Relaxed surfaces of Fe2CoSn3 (Cmmm)

Miller indices refer to the conventional cell with roughly a = 5.3 Å, b = 9.2 Å, c = 4.4 Å. A slab's termination, or an adsorbate's site, needn't be the most stable one. Unless it was free, the lattice is the bulk crystal's, which may come from another functional.

A (001) slab (6 Co, 12 Fe and 18 Sn atoms, net moment 38.8 μB), relaxed in r2SCAN:
36
Lattice="5.2995 0 0 0.0181 9.1685 0 0 0 27.8005" pbc="T T F"
Sn 2.676 1.42 7.114
Sn 5.282 3.165 7.114
Sn 2.648 4.625 9.067
Sn 0.028 9.128 9.067
Fe 1.329 2.292 9.393
Co 3.979 2.292 9.432
Fe 5.307 4.602 9.374
Fe 3.988 6.876 9.417
Fe 2.669 9.15 9.374
Co 1.338 6.876 9.54
Sn 2.656 1.524 11.626
Sn 5.303 3.06 11.626
Sn 0.013 6.118 11.637
Sn 2.664 7.635 11.637
Sn 0 0 13.9
Fe 2.65 0 13.9
Fe 1.329 2.292 13.879
Co 3.979 2.292 13.882
Fe 0.009 4.584 13.9
Sn 2.659 4.584 13.9
Co 1.338 6.876 13.919
Fe 3.988 6.876 13.922
Sn 2.654 1.533 16.163
Sn 5.305 3.051 16.163
Sn 0.015 6.108 16.175
Sn 2.662 7.645 16.175
Co 3.979 2.292 18.261
Fe 2.648 0.018 18.427
Fe 1.329 2.292 18.384
Fe 0.01 4.566 18.427
Co 1.338 6.876 18.369
Fe 3.988 6.876 18.407
Sn 5.289 0.041 18.734
Sn 2.669 4.543 18.734
Sn 0.035 6.004 20.687
Sn 2.641 7.749 20.687

A (110) slab (6 Co, 12 Fe and 18 Sn atoms, net moment 38.8 μB), relaxed in r2SCAN:
36
Lattice="5.2995 0 0 0 9.0137 0 0 0 28.0328" pbc="T T F"
Sn 0.06 0 7.103
Fe 2.686 0 7.467
Sn 2.646 2.387 8.444
Sn 2.646 6.627 8.444
Co 1.336 0 9.501
Fe 4.002 0 9.456
Fe 3.969 4.507 9.53
Co 1.389 4.507 9.639
Sn 0.026 2.266 10.07
Sn 0.026 6.748 10.07
Fe 0.031 0 11.716
Sn 2.679 0 11.699
Fe 0.009 4.507 11.706
Sn 2.668 4.507 11.818
Sn 5.292 2.252 13.216
Sn 5.292 6.761 13.216
Fe 1.341 0 13.974
Co 3.939 0 13.973
Fe 1.281 4.507 14.058
Co 3.984 4.507 14.059
Sn 2.63 2.254 14.817
Sn 2.63 6.759 14.817
Sn 5.255 0 16.215
Fe 2.613 0 16.326
Fe 2.592 4.507 16.317
Sn 5.243 4.507 16.334
Sn 2.597 2.241 17.963
Sn 2.597 6.773 17.963
Co 1.233 0 18.394
Fe 3.953 0 18.503
Co 1.286 4.507 18.532
Fe 3.92 4.507 18.577
Sn 5.277 2.12 19.588
Sn 5.277 6.894 19.588
Fe 5.236 4.507 20.565
Sn 2.563 4.507 20.93
